Relaxed point defects in MoBe3N4 (Pmn21)

Each is one defect in a periodic cell, named by the atoms that it adds and removes. Nearby atoms may have rearranged, and its site needn't be the most stable one. Unless it was free, the lattice is the bulk crystal's, which may come from another functional.

One N vacancy (Be48Mo16N63, charge +3), loosely relaxed in r2SCAN:
127
Lattice="-5.9087 0 9.3693 5.9087 0 9.3693 -5.9087 10.2035 0" pbc="T T T"
Be 0.001 0.956 1.646
N -1.437 1.758 1.736
N -2.965 4.183 1.76
N -4.495 6.843 1.756
N -5.909 9.419 1.827
Be -1.49 3.395 2.325
Mo -2.959 5.951 2.309
Be -4.443 8.468 2.293
N -4.373 3.347 4.112
N -1.55 3.382 4.075
N -5.909 6.017 4.103
N -7.371 8.494 4.108
N -4.447 8.494 4.108
N -2.911 0.82 4.192
N -2.97 5.952 4.171
Mo -5.91 9.414 4.598
Be -2.98 4.23 4.675
Mo 0 4.255 4.66
Be -4.458 6.785 4.699
Be -1.48 6.82 4.684
Be -2.941 9.282 4.715
Be -1.884 1.975 4.816
Be 1.883 1.976 4.815
N -1.421 1.725 6.389
N 1.421 1.726 6.387
N -2.951 4.168 6.436
N -7.331 6.833 6.434
N -4.487 6.833 6.434
N -1.423 6.818 6.443
N -5.908 9.322 6.387
N -4.482 1.699 6.464
N -5.909 4.249 6.503
N 0 4.258 6.497
N -8.866 9.263 6.455
N -2.951 9.263 6.455
Mo -2.959 0.814 7.02
Mo 2.957 0.814 7.02
Be 0 1.034 7.022
Be -4.419 3.376 7.027
Be -1.485 3.389 7.037
Be 1.486 3.388 7.036
Mo -2.954 5.938 7.003
Be -5.909 6.034 7.025
Be 0 6.025 7.031
Be -7.414 8.443 7.023
Be -4.403 8.443 7.024
Be -1.486 8.443 7.019
N 0 0.915 8.746
N -7.446 3.374 8.775
N -4.371 3.374 8.775
N -1.528 3.355 8.78
N 1.528 3.355 8.779
N -5.909 6.023 8.782
N 0 6.008 8.79
N -10.274 8.449 8.786
N -1.543 8.449 8.786
N -7.426 8.474 8.772
N -4.391 8.474 8.772
N -2.95 0.819 8.859
N 2.95 0.82 8.858
N -5.909 0.916 8.886
N -8.864 5.934 8.852
N -2.954 5.934 8.852
Be -4.384 1.763 9.332
Be 4.383 1.763 9.333
Mo -5.908 4.26 9.335
Mo 0 9.304 9.296
Be -1.455 1.726 9.363
Be 1.454 1.726 9.362
Be -2.95 4.172 9.367
Mo 0 4.244 9.355
Be 2.95 4.172 9.367
Be -7.373 6.823 9.365
Be -4.444 6.822 9.364
Be -1.47 6.799 9.364
Be 1.47 6.799 9.364
Be -8.851 9.254 9.369
Be -2.966 9.255 9.368
Mo -5.909 9.356 9.356
N -1.433 1.706 11.137
N 1.432 1.706 11.135
N -4.47 1.757 11.105
N -2.943 4.183 11.129
N -7.335 6.833 11.126
N -4.483 6.833 11.126
N -1.414 6.843 11.125
N -8.872 9.276 11.14
N -2.946 9.276 11.139
N 0 4.249 11.209
N -5.909 4.266 11.19
N -5.909 9.36 11.207
Mo -2.966 0.832 11.675
Mo 2.965 0.833 11.676
Be 0 0.899 11.722
Be -4.418 3.394 11.693
Be -1.489 3.37 11.714
Be 1.489 3.37 11.714
Be -5.909 6.024 11.701
Mo -2.95 5.951 11.678
Be 0 6.022 11.712
Be -7.384 8.461 11.719
Be -4.433 8.461 11.719
Be -1.465 8.469 11.662
N -4.359 3.383 13.443
N 0 0.904 13.487
N -1.536 3.347 13.481
N -5.909 6.01 13.475
N -2.939 5.952 13.539
N -7.449 8.473 13.482
N -4.369 8.474 13.482
N -3 0.819 13.561
Be -2.929 4.231 14.044
Mo 0 4.244 14.024
Mo -5.91 9.339 14.05
Be -1.422 1.722 14.066
Be 1.423 1.722 14.065
Be -4.429 6.82 14.053
Be -1.451 6.786 14.068
Be -2.968 9.281 14.085
N -1.427 1.698 15.833
N -2.958 4.168 15.805
N -4.486 6.818 15.812
N -5.909 9.358 15.918
Be 0 0.908 16.414
Be -1.49 3.376 16.396
Mo -2.955 5.937 16.371
Be -4.423 8.442 16.389

One N vacancy (Be48Mo16N63, charge +1), loosely relaxed in r2SCAN:
127
Lattice="-5.9087 0 9.3693 5.9087 0 9.3693 -5.9087 10.2035 0" pbc="T T T"
N -1.413 1.725 1.763
N -2.955 4.172 1.757
N -4.485 6.835 1.753
N -5.909 9.375 1.844
Be 0 0.892 2.119
Be -1.484 3.374 2.328
Mo -2.954 5.947 2.308
Be -4.425 8.473 2.335
N -4.379 3.367 4.098
N -1.536 3.351 4.088
N -5.909 6.026 4.098
N -7.44 8.482 4.086
N -4.378 8.483 4.088
N -2.967 0.837 4.183
N -2.956 5.937 4.164
Mo -5.912 9.36 4.619
Be -2.968 4.191 4.68
Mo -0.002 4.247 4.659
Be -4.445 6.835 4.679
Be -1.472 6.826 4.679
Be -2.948 9.273 4.695
Be -1.71 1.836 4.761
Be 1.711 1.837 4.759
N -4.491 1.725 6.444
N -1.429 1.735 6.418
N 1.429 1.736 6.416
N -2.956 4.176 6.439
N -7.334 6.837 6.435
N -4.484 6.838 6.434
N -1.423 6.828 6.438
N -8.869 9.275 6.45
N -2.948 9.274 6.449
N -5.909 4.265 6.507
N 0 4.262 6.5
N -5.909 9.369 6.464
Mo -2.965 0.835 7.011
Mo 2.958 0.836 7.006
Be 0.001 0.947 6.976
Be -4.425 3.375 7.023
Be -1.492 3.377 7.029
Be 1.492 3.377 7.029
Mo -2.954 5.947 6.998
Be -5.909 6.039 7.021
Be 0 6.033 7.027
Be -7.392 8.474 7.01
Be -4.425 8.475 7.011
Be -1.482 8.463 7.02
N -5.909 0.912 8.795
N 0 0.921 8.755
N -7.439 3.367 8.782
N -4.379 3.368 8.782
N -1.531 3.365 8.778
N 1.532 3.365 8.778
N -8.862 5.938 8.849
N -5.909 6.026 8.781
N 0 6.019 8.785
N -10.286 8.468 8.785
N -7.437 8.474 8.773
N -4.381 8.475 8.773
N -1.531 8.468 8.785
N -2.96 0.834 8.859
N 2.961 0.834 8.859
N -2.955 5.937 8.85
Mo -5.908 4.263 9.339
Mo 0 4.252 9.34
Mo 0.001 9.335 9.333
Mo -5.909 9.364 9.339
Be -4.437 1.735 9.356
Be -1.464 1.727 9.356
Be 1.464 1.727 9.355
Be 4.438 1.735 9.356
Be -2.954 4.169 9.366
Be 2.955 4.17 9.366
Be -7.376 6.831 9.361
Be -4.442 6.831 9.361
Be -1.468 6.821 9.364
Be 1.468 6.82 9.365
Be -8.857 9.268 9.365
Be -2.961 9.267 9.365
N -4.496 1.726 11.131
N -1.431 1.717 11.121
N 1.433 1.717 11.12
N -2.953 4.171 11.126
N -7.331 6.832 11.123
N -4.486 6.833 11.122
N -1.424 6.834 11.122
N -8.861 9.282 11.128
N -2.956 9.283 11.127
N -5.909 4.261 11.194
N 0 4.257 11.195
N -5.909 9.366 11.191
Mo -2.954 0.836 11.687
Mo 2.955 0.838 11.687
Be 0.001 0.915 11.709
Be -4.424 3.374 11.697
Be -1.487 3.37 11.707
Be 1.488 3.37 11.707
Mo -2.958 5.944 11.679
Be -5.908 6.025 11.705
Be 0 6.032 11.709
Be -7.386 8.469 11.705
Be -4.431 8.469 11.705
Be -1.485 8.473 11.703
N 0 0.918 13.469
N -4.373 3.352 13.457
N -1.53 3.365 13.467
N -2.954 5.937 13.533
N -5.908 6.009 13.471
N -7.44 8.47 13.467
N -4.377 8.471 13.466
N -2.944 0.836 13.551
Be -2.94 4.19 14.049
Mo -0.002 4.258 14.024
Be -4.436 6.827 14.048
Be -1.464 6.835 14.049
Mo -5.908 9.353 14.023
Be -1.44 1.732 14.054
Be 1.44 1.732 14.054
Be -2.961 9.272 14.064
N -1.419 1.724 15.814
N -2.952 4.175 15.808
N -4.486 6.829 15.808
N -5.91 9.362 15.882
Be 0 0.92 16.397
Be -1.484 3.375 16.392
Mo -2.958 5.944 16.366
Be -4.427 8.464 16.389

One N vacancy (Be48Mo16N63, charge -1), loosely relaxed in r2SCAN:
127
Lattice="-5.9087 0 9.3693 5.9087 0 9.3693 -5.9087 10.2035 0" pbc="T T T"
N -1.388 1.718 1.758
N -2.944 4.164 1.763
N -4.488 6.828 1.759
N -5.899 9.379 1.837
Be -1.474 3.36 2.346
Mo -2.953 5.94 2.31
Be -0.086 0.835 2.396
Be -4.433 8.467 2.354
N -0.002 0.92 4.092
N -4.369 3.365 4.1
N -1.538 3.364 4.103
N -5.912 6.03 4.111
N -7.444 8.468 4.105
N -4.386 8.468 4.106
N -2.952 0.83 4.166
N -2.957 5.937 4.172
Be 1.51 1.709 4.595
Be -2.957 9.328 4.628
Be -1.468 1.733 4.687
Be -2.956 4.175 4.684
Mo -0.004 4.26 4.662
Be -4.439 6.831 4.687
Be -1.477 6.836 4.68
Mo -5.912 9.348 4.674
N -4.495 1.724 6.441
N -1.418 1.74 6.45
N 1.421 1.727 6.414
N -7.331 6.828 6.447
N -4.491 6.831 6.45
N -1.419 6.833 6.443
N -2.957 9.281 6.427
N -2.955 4.173 6.451
N -5.906 4.262 6.522
N 0.001 4.264 6.525
N -8.878 9.266 6.457
N -5.915 9.361 6.528
Mo -2.939 0.834 7.005
Mo 2.95 0.845 6.978
Be 0.004 0.933 7.019
Be -4.423 3.359 7.012
Be -1.48 3.375 7.027
Be 1.484 3.362 7.015
Mo -2.953 5.945 6.999
Be -5.908 6.018 7.025
Be -0.002 6.026 7.026
Be -7.402 8.466 7.033
Be -4.418 8.473 7.022
Be -1.485 8.479 7.01
N -5.89 0.942 8.787
N 0.01 0.927 8.784
N -4.361 3.343 8.8
N -7.439 3.36 8.783
N -1.531 3.369 8.785
N 1.541 3.363 8.781
N -5.902 6.016 8.796
N 0 6.028 8.791
N -10.287 8.465 8.783
N -7.443 8.461 8.788
N -4.368 8.47 8.786
N -1.529 8.48 8.783
N -2.932 0.815 8.915
N 2.963 0.837 8.853
N -8.862 5.932 8.859
N -2.953 5.933 8.867
Be -4.408 1.702 9.223
Mo -5.904 4.241 9.328
Mo 0.004 4.253 9.336
Mo -5.908 9.36 9.334
Mo 0.011 9.358 9.332
Be -1.456 1.731 9.376
Be 1.482 1.726 9.36
Be 4.446 1.724 9.36
Be -2.947 4.163 9.375
Be 2.956 4.17 9.367
Be -7.378 6.826 9.368
Be -4.431 6.832 9.366
Be -1.468 6.835 9.363
Be 1.47 6.825 9.368
Be -8.858 9.265 9.382
Be -2.954 9.286 9.362
N 1.43 1.73 11.123
N -1.405 1.766 11.122
N -2.962 4.155 11.132
N -7.325 6.824 11.127
N -4.491 6.835 11.131
N -1.411 6.84 11.127
N -8.892 9.243 11.136
N -2.953 9.279 11.134
N -5.89 4.234 11.2
N 0.005 4.271 11.2
N -5.914 9.367 11.194
Mo -2.991 0.865 11.498
Mo 2.954 0.842 11.681
Be -0.014 0.93 11.702
Be -1.481 3.379 11.715
Be 1.488 3.37 11.71
Be -5.91 6.029 11.714
Mo -2.95 5.953 11.669
Be 0.005 6.027 11.716
Be -7.412 8.476 11.703
Be -4.433 8.475 11.71
Be -1.486 8.471 11.715
Be -4.411 3.491 11.761
N -2.959 0.838 13.445
N 0.001 0.926 13.463
N -4.375 3.372 13.451
N -1.535 3.376 13.469
N -2.956 5.942 13.532
N -5.91 6.029 13.47
N -7.451 8.468 13.459
N -4.376 8.472 13.467
Be -1.513 1.713 13.997
Be -2.952 4.171 14.049
Mo 0.001 4.252 14.021
Be -4.438 6.835 14.046
Mo -5.92 9.362 14.009
Be 1.468 1.728 14.054
Be -1.472 6.827 14.052
Be -2.959 9.272 14.056
N -1.43 1.728 15.789
N -2.955 4.17 15.812
N -4.491 6.829 15.809
N -5.918 9.37 15.876
Be -0.005 0.922 16.37
Be -1.482 3.365 16.378
Mo -2.958 5.941 16.365
Be -4.441 8.469 16.385

One N vacancy (Be48Mo16N63, charge +2, atomic moments summing to 0.7 μB), loosely relaxed in r2SCAN:
127
Lattice="-5.9087 0 9.3693 5.9087 0 9.3693 -5.9087 10.2035 0" pbc="T T T"
Be 0 0.938 1.714
N -1.436 1.751 1.741
N -2.961 4.178 1.759
N -4.489 6.84 1.755
N -5.909 9.398 1.81
Be -1.489 3.387 2.328
Mo -2.958 5.948 2.31
Be -4.433 8.473 2.319
N -4.378 3.357 4.107
N -1.547 3.372 4.081
N -5.909 6.022 4.101
N -7.417 8.481 4.095
N -4.4 8.482 4.095
N -2.947 0.836 4.191
N -2.961 5.945 4.168
Mo -5.909 9.371 4.63
Be -2.979 4.218 4.677
Mo 0 4.249 4.661
Be -4.45 6.817 4.687
Be -1.476 6.823 4.683
Be -2.948 9.277 4.701
Be -1.837 1.932 4.801
Be 1.837 1.932 4.8
N -1.429 1.732 6.402
N 1.428 1.732 6.4
N -2.954 4.17 6.438
N -7.333 6.832 6.437
N -4.484 6.831 6.438
N -1.423 6.822 6.44
N -4.489 1.708 6.462
N -5.909 4.256 6.51
N 0 4.258 6.498
N -8.866 9.267 6.452
N -5.909 9.345 6.454
N -2.951 9.267 6.452
Mo -2.963 0.819 7.015
Mo 2.961 0.819 7.015
Be 0 0.977 6.994
Be -4.423 3.375 7.026
Be -1.49 3.381 7.036
Be 1.491 3.38 7.035
Mo -2.957 5.94 7.002
Be -5.909 6.033 7.024
Be 0 6.029 7.029
Be -1.489 8.449 7.018
Be -7.397 8.457 7.021
Be -4.42 8.457 7.022
N 0 0.919 8.75
N -7.445 3.372 8.778
N -4.373 3.372 8.778
N -1.529 3.359 8.78
N 1.529 3.36 8.78
N -5.909 6.023 8.784
N 0 6.013 8.787
N -10.272 8.449 8.782
N -1.546 8.449 8.782
N -7.433 8.47 8.776
N -4.385 8.471 8.777
N -2.952 0.823 8.856
N 2.952 0.824 8.855
N -5.909 0.915 8.876
N -8.863 5.933 8.853
N -2.956 5.933 8.853
Be -4.392 1.755 9.338
Be 4.392 1.756 9.339
Mo -5.909 4.26 9.336
Mo 0 9.304 9.296
Mo -5.909 9.357 9.343
Be -1.457 1.725 9.359
Be 1.456 1.725 9.358
Be -2.951 4.173 9.367
Mo 0 4.248 9.352
Be 2.951 4.173 9.367
Be -7.375 6.826 9.365
Be -4.443 6.826 9.365
Be -1.473 6.805 9.365
Be 1.473 6.805 9.365
Be -8.852 9.258 9.369
Be -2.965 9.258 9.368
N -1.431 1.712 11.131
N 1.431 1.712 11.13
N -4.472 1.751 11.11
N -2.947 4.179 11.128
N -7.333 6.833 11.126
N -4.485 6.833 11.126
N -1.419 6.84 11.124
N -8.865 9.282 11.134
N -2.952 9.282 11.133
N -5.909 4.264 11.192
N 0 4.253 11.204
N -5.909 9.364 11.198
Mo -2.959 0.836 11.681
Mo 2.959 0.836 11.681
Be 0 0.905 11.716
Be -4.419 3.387 11.696
Be -1.487 3.371 11.713
Be 1.488 3.37 11.712
Mo -2.951 5.948 11.679
Be -5.909 6.025 11.703
Be 0 6.029 11.712
Be -7.382 8.465 11.712
Be -4.436 8.465 11.712
Be -1.476 8.474 11.688
N -4.361 3.372 13.45
N 0 0.908 13.481
N -1.531 3.357 13.476
N -2.948 5.945 13.537
N -5.909 6.007 13.474
N -7.44 8.473 13.476
N -4.377 8.473 13.477
N -2.962 0.835 13.56
Be -2.93 4.218 14.047
Mo 0 4.256 14.027
Mo -5.909 9.345 14.048
Be -1.429 1.726 14.061
Be 1.43 1.725 14.061
Be -4.433 6.823 14.052
Be -1.459 6.817 14.056
Be -2.961 9.277 14.07
N -1.42 1.708 15.831
N -2.954 4.17 15.807
N -4.486 6.822 15.809
N -5.909 9.362 15.914
Be 0 0.914 16.412
Be -1.486 3.375 16.395
Mo -2.952 5.94 16.371
Be -4.42 8.448 16.388

One Be vacancy (Be47Mo16N64, charge -2), loosely relaxed in r2SCAN:
127
Lattice="-5.9087 0 9.3693 5.9087 0 9.3693 -5.9087 10.2035 0" pbc="T T T"
N -4.491 6.836 1.746
N -1.432 1.732 1.757
N -2.946 4.175 1.754
N -5.922 9.383 1.857
Be -0.003 0.905 2.34
Be -1.467 3.376 2.34
Mo -2.959 5.948 2.304
Be -4.435 8.49 2.33
N -0.013 0.923 4.125
N -4.374 3.369 4.095
N -1.532 3.369 4.098
N -5.908 6.036 4.092
N -7.447 8.469 4.097
N -4.378 8.473 4.101
N -2.958 0.84 4.175
N -2.958 5.94 4.159
Mo 0.004 4.258 4.649
Be -1.471 1.734 4.701
Be 1.502 1.71 4.661
Be -2.954 4.168 4.68
Be -4.443 6.837 4.679
Be -1.471 6.837 4.674
Be -2.951 9.297 4.672
Mo -5.913 9.36 4.654
N -1.411 1.748 6.437
N 1.423 1.736 6.439
N -2.947 4.18 6.43
N -7.33 6.827 6.433
N -4.486 6.83 6.437
N -1.424 6.828 6.431
N -8.861 9.256 6.426
N -2.957 9.271 6.442
N -4.502 1.738 6.47
N -5.927 4.271 6.483
N 0.003 4.27 6.506
N -5.909 9.364 6.512
Mo -2.933 0.826 7.028
Mo 2.953 0.843 6.988
Be -0.002 0.943 7.026
Be -4.435 3.353 7.035
Be -1.483 3.366 7.018
Be 1.484 3.37 7.015
Mo -2.953 5.942 7.002
Be -5.907 6.032 7.044
Be 0 6.033 7.018
Be -7.404 8.47 7.021
Be -4.423 8.473 7.02
Be -1.489 8.471 7.033
N -4.386 3.561 8.727
N -10.275 8.472 8.745
N -2.776 0.729 8.795
N 2.924 0.838 8.841
N 0.026 0.928 8.784
N -7.446 3.352 8.754
N -1.527 3.377 8.778
N 1.532 3.373 8.778
N -5.917 6.036 8.786
N -2.937 5.956 8.85
N 0.005 6.029 8.777
N -7.422 8.44 8.781
N -4.38 8.471 8.781
N -1.542 8.453 8.78
N -8.863 5.933 8.852
Mo 0.003 4.262 9.338
Be -4.457 6.825 9.348
Mo -5.912 9.36 9.333
Mo 0.001 9.382 9.342
Be -1.459 1.724 9.366
Be 1.472 1.726 9.36
Be 4.423 1.726 9.355
Mo -5.89 4.232 9.352
Be -2.954 4.173 9.37
Be 2.972 4.155 9.358
Be -7.352 6.811 9.359
Be -1.463 6.852 9.359
Be 1.472 6.855 9.351
Be -8.861 9.256 9.356
Be -2.947 9.269 9.353
N 1.424 1.738 11.123
N -1.418 1.764 11.119
N -2.95 4.186 11.126
N -7.331 6.825 11.127
N -4.487 6.835 11.118
N -1.419 6.838 11.124
N -8.89 9.257 11.122
N -2.96 9.283 11.124
N -5.89 4.258 11.235
N 0.007 4.276 11.194
N -5.919 9.369 11.19
N -4.48 1.722 11.301
Mo -2.979 0.853 11.648
Mo 2.951 0.848 11.691
Be -0.014 0.95 11.706
Be -4.424 3.373 11.708
Be -1.486 3.369 11.698
Be 1.492 3.371 11.71
Be -5.905 6.014 11.709
Mo -2.952 5.952 11.676
Be 0.002 6.038 11.708
Be -7.421 8.479 11.695
Be -4.425 8.476 11.7
Be -1.479 8.489 11.706
N 0.002 0.932 13.463
N -4.369 3.381 13.491
N -1.535 3.374 13.458
N -2.953 5.94 13.531
N -5.907 6.034 13.471
N -7.448 8.467 13.453
N -4.375 8.468 13.453
N -2.95 0.828 13.555
Be -1.487 1.714 14.034
Mo -0.004 4.259 14.016
Be -4.439 6.836 14.044
Be -1.466 6.835 14.046
Mo -5.913 9.358 14.007
Be 1.462 1.732 14.093
Be -2.949 4.175 14.054
Be -2.958 9.269 14.063
N -1.433 1.734 15.788
N -2.955 4.178 15.809
N -4.483 6.823 15.799
N -5.911 9.344 15.842
Be 0.002 0.945 16.402
Be -1.487 3.358 16.399
Mo -2.952 5.943 16.368
Be -4.404 8.474 16.391
N -0.182 0.815 18.091

One Be vacancy (Be47Mo16N64, charge -1, atomic moments summing to 0.7 μB), loosely relaxed in r2SCAN:
127
Lattice="-5.9087 0 9.3693 5.9087 0 9.3693 -5.9087 10.2035 0" pbc="T T T"
N -4.486 6.84 1.745
N -1.445 1.738 1.752
N -2.953 4.176 1.753
N -5.917 9.387 1.86
Be -0.048 0.895 2.33
Be -1.473 3.384 2.336
Mo -2.956 5.945 2.303
Be -4.441 8.485 2.331
N -0.007 0.936 4.112
N -4.374 3.367 4.1
N -1.534 3.371 4.098
N -5.907 6.034 4.093
N -7.445 8.473 4.1
N -4.378 8.472 4.097
N -2.958 0.841 4.169
N -2.957 5.938 4.158
Mo 0.001 4.258 4.645
Mo -5.912 9.362 4.648
Be -1.476 1.734 4.697
Be 1.482 1.725 4.663
Be -2.956 4.17 4.687
Be -4.441 6.832 4.679
Be -1.472 6.832 4.679
Be -2.953 9.276 4.675
N -1.423 1.737 6.444
N 1.428 1.728 6.424
N -2.949 4.179 6.436
N -7.332 6.833 6.432
N -4.484 6.832 6.436
N -1.423 6.829 6.432
N -8.859 9.279 6.437
N -2.956 9.276 6.435
N -4.492 1.732 6.484
N -5.926 4.267 6.486
N -0.001 4.264 6.498
N -5.909 9.365 6.5
Mo 2.952 0.838 7.001
Be 0.001 0.94 7.022
Be -4.428 3.365 7.045
Be -1.489 3.368 7.022
Be 1.487 3.368 7.01
Mo -2.952 5.943 7.002
Be -5.907 6.039 7.04
Be 0.002 6.034 7.018
Be -7.4 8.471 7.021
Be -4.422 8.472 7.015
Be -1.492 8.468 7.033
Mo -2.942 0.834 7.054
N -4.389 3.557 8.737
N 2.92 0.837 8.846
N 0.025 0.926 8.78
N -7.45 3.349 8.751
N -1.528 3.371 8.783
N 1.53 3.37 8.773
N -8.863 5.934 8.847
N -5.915 6.038 8.782
N -2.936 5.959 8.849
N 0.005 6.027 8.777
N -7.42 8.442 8.779
N -10.27 8.477 8.753
N -4.383 8.473 8.779
N -1.545 8.454 8.779
N -2.797 0.742 8.858
Mo -5.907 4.247 9.348
Mo 0.004 4.263 9.337
Be -4.456 6.826 9.349
Mo -5.91 9.36 9.334
Mo -0.003 9.366 9.346
Be -1.453 1.723 9.362
Be 1.47 1.729 9.361
Be 4.421 1.73 9.353
Be -2.955 4.174 9.369
Be 2.971 4.157 9.354
Be -7.351 6.806 9.356
Be -1.463 6.852 9.358
Be 1.474 6.852 9.351
Be -8.855 9.25 9.352
Be -2.951 9.266 9.357
N -1.411 1.737 11.121
N 1.419 1.74 11.122
N -2.946 4.179 11.122
N -7.33 6.826 11.125
N -4.484 6.835 11.12
N -1.418 6.84 11.125
N -8.862 9.26 11.123
N -2.958 9.28 11.126
N -5.899 4.267 11.227
N 0.004 4.27 11.193
N -5.914 9.368 11.194
N -4.533 1.756 11.305
Mo -2.937 0.827 11.638
Mo 2.945 0.845 11.687
Be 0.008 0.937 11.716
Be -4.433 3.421 11.693
Be -1.485 3.375 11.702
Be 1.491 3.374 11.71
Be -5.905 6.017 11.707
Mo -2.95 5.952 11.672
Be 0.004 6.039 11.708
Be -7.394 8.463 11.704
Be -4.419 8.473 11.705
Be -1.477 8.488 11.706
N -2.939 0.819 13.496
N 0.007 0.931 13.47
N -4.366 3.368 13.47
N -1.534 3.367 13.454
N -2.952 5.939 13.527
N -5.906 6.03 13.472
N -7.443 8.467 13.457
N -4.372 8.47 13.46
Be -1.469 1.727 14.04
Be -2.947 4.17 14.045
Mo -0.001 4.261 14.017
Be -4.436 6.833 14.047
Be -1.466 6.833 14.046
Mo -5.907 9.356 14.016
Be 1.466 1.731 14.08
Be -2.957 9.276 14.064
N -1.434 1.725 15.785
N -2.958 4.175 15.801
N -4.481 6.828 15.801
N -5.908 9.347 15.854
Be -0.005 0.936 16.412
Be -1.491 3.355 16.395
Mo -2.952 5.942 16.366
Be -4.409 8.474 16.398
N -0.177 0.818 18.103

One Mo vacancy (Be48Mo15N64, charge -6), loosely relaxed in r2SCAN:
127
Lattice="-5.9087 0 9.3693 5.9087 0 9.3693 -5.9087 10.2035 0" pbc="T T T"
N -4.5 6.845 1.746
N -1.406 1.724 1.768
N -2.956 4.169 1.769
N -5.909 9.376 1.832
Be 0.001 0.928 2.343
Be -1.407 3.434 2.285
Mo -2.952 5.94 2.275
Be -4.426 8.464 2.327
N -2.952 0.827 4.146
N 0.001 0.924 4.105
N -4.376 3.353 4.098
N -2.949 5.943 4.135
N -5.909 6.055 4.095
N -7.444 8.48 4.084
N -4.373 8.48 4.084
N -1.602 3.319 4.156
Mo -0.001 4.26 4.345
Be -1.485 1.74 4.702
Be 1.486 1.741 4.703
Be -2.961 4.16 4.694
Be -4.443 6.818 4.679
Be -1.462 6.825 4.689
Be -2.954 9.284 4.688
Mo -5.908 9.359 4.651
N -4.498 1.686 6.408
N -1.419 1.726 6.443
N 1.42 1.727 6.443
N -2.932 4.2 6.418
N 0.001 4.281 6.425
N -7.357 6.849 6.401
N -4.461 6.848 6.401
N -1.437 6.843 6.435
N -8.861 9.288 6.428
N -2.955 9.287 6.427
N -5.907 4.248 6.479
N -5.909 9.363 6.495
Mo -2.959 0.856 7.032
Be 0.001 0.949 7.037
Mo 2.96 0.855 7.031
Be -1.403 3.43 6.96
Be 1.404 3.43 6.96
Mo -2.964 5.937 7.017
Be 0 5.948 6.96
Be -7.406 8.452 7.022
Be -4.41 8.451 7.022
Be -1.503 8.457 7.009
Be -4.452 3.381 7.191
Be -5.909 6.035 7.185
N -4.22 3.274 8.733
N -5.91 6.194 8.736
N -5.908 0.909 8.766
N 0 0.912 8.786
N -1.477 3.35 8.761
N 1.479 3.351 8.761
N -0.001 6.062 8.753
N -10.285 8.484 8.768
N -7.454 8.518 8.758
N -4.365 8.517 8.758
N -1.533 8.484 8.768
N -2.924 0.779 8.859
N 2.924 0.778 8.858
N -8.893 5.957 8.868
N -2.926 5.956 8.867
Be -1.462 1.734 9.346
Be 1.463 1.734 9.345
Be -3.08 4.138 9.346
Be 3.078 4.136 9.345
Mo 0 4.274 9.322
Be -7.256 6.695 9.335
Be -4.563 6.693 9.334
Be -1.455 6.822 9.347
Be 1.454 6.822 9.346
Mo -5.909 9.331 9.335
Mo 0 9.37 9.333
Be -4.508 1.894 9.359
Be 4.514 1.898 9.359
Be -8.859 9.266 9.362
Be -2.96 9.265 9.361
N -4.5 1.723 11.136
N -1.421 1.738 11.113
N 1.422 1.737 11.114
N -2.953 4.169 11.14
N -7.328 6.834 11.133
N -4.489 6.834 11.134
N -1.409 6.845 11.115
N -8.869 9.271 11.122
N -2.948 9.271 11.122
N 0 4.268 11.219
N -5.909 9.36 11.211
N -5.909 4.282 11.612
Mo -2.956 5.941 11.645
Mo -2.963 0.85 11.66
Be 0 0.92 11.693
Mo 2.965 0.851 11.659
Be -4.502 3.433 11.657
Be -1.471 3.392 11.715
Be 1.471 3.392 11.714
Be -5.909 5.928 11.653
Be 0 6.012 11.714
Be -7.389 8.462 11.698
Be -4.427 8.461 11.698
Be -1.483 8.465 11.696
N -2.957 0.827 13.515
N 0 0.923 13.451
N -4.306 3.32 13.524
N -1.533 3.352 13.467
N -2.961 5.943 13.505
N -5.909 6.126 13.536
N -7.453 8.486 13.46
N -4.364 8.487 13.46
Mo 0 4.265 14.033
Be -1.465 6.819 14.048
Mo -5.909 9.359 14.009
Be -1.478 1.737 14.057
Be 1.479 1.738 14.057
Be -2.949 4.159 14.063
Be -4.447 6.824 14.059
Be -2.954 9.285 14.057
N -1.41 1.686 15.778
N -2.974 4.201 15.788
N -4.472 6.843 15.805
N -5.909 9.35 15.857
Be 0 0.952 16.388
Mo -2.946 5.938 16.387
Be -4.406 8.458 16.379
Be -1.456 3.384 16.56
N -1.686 3.278 18.102
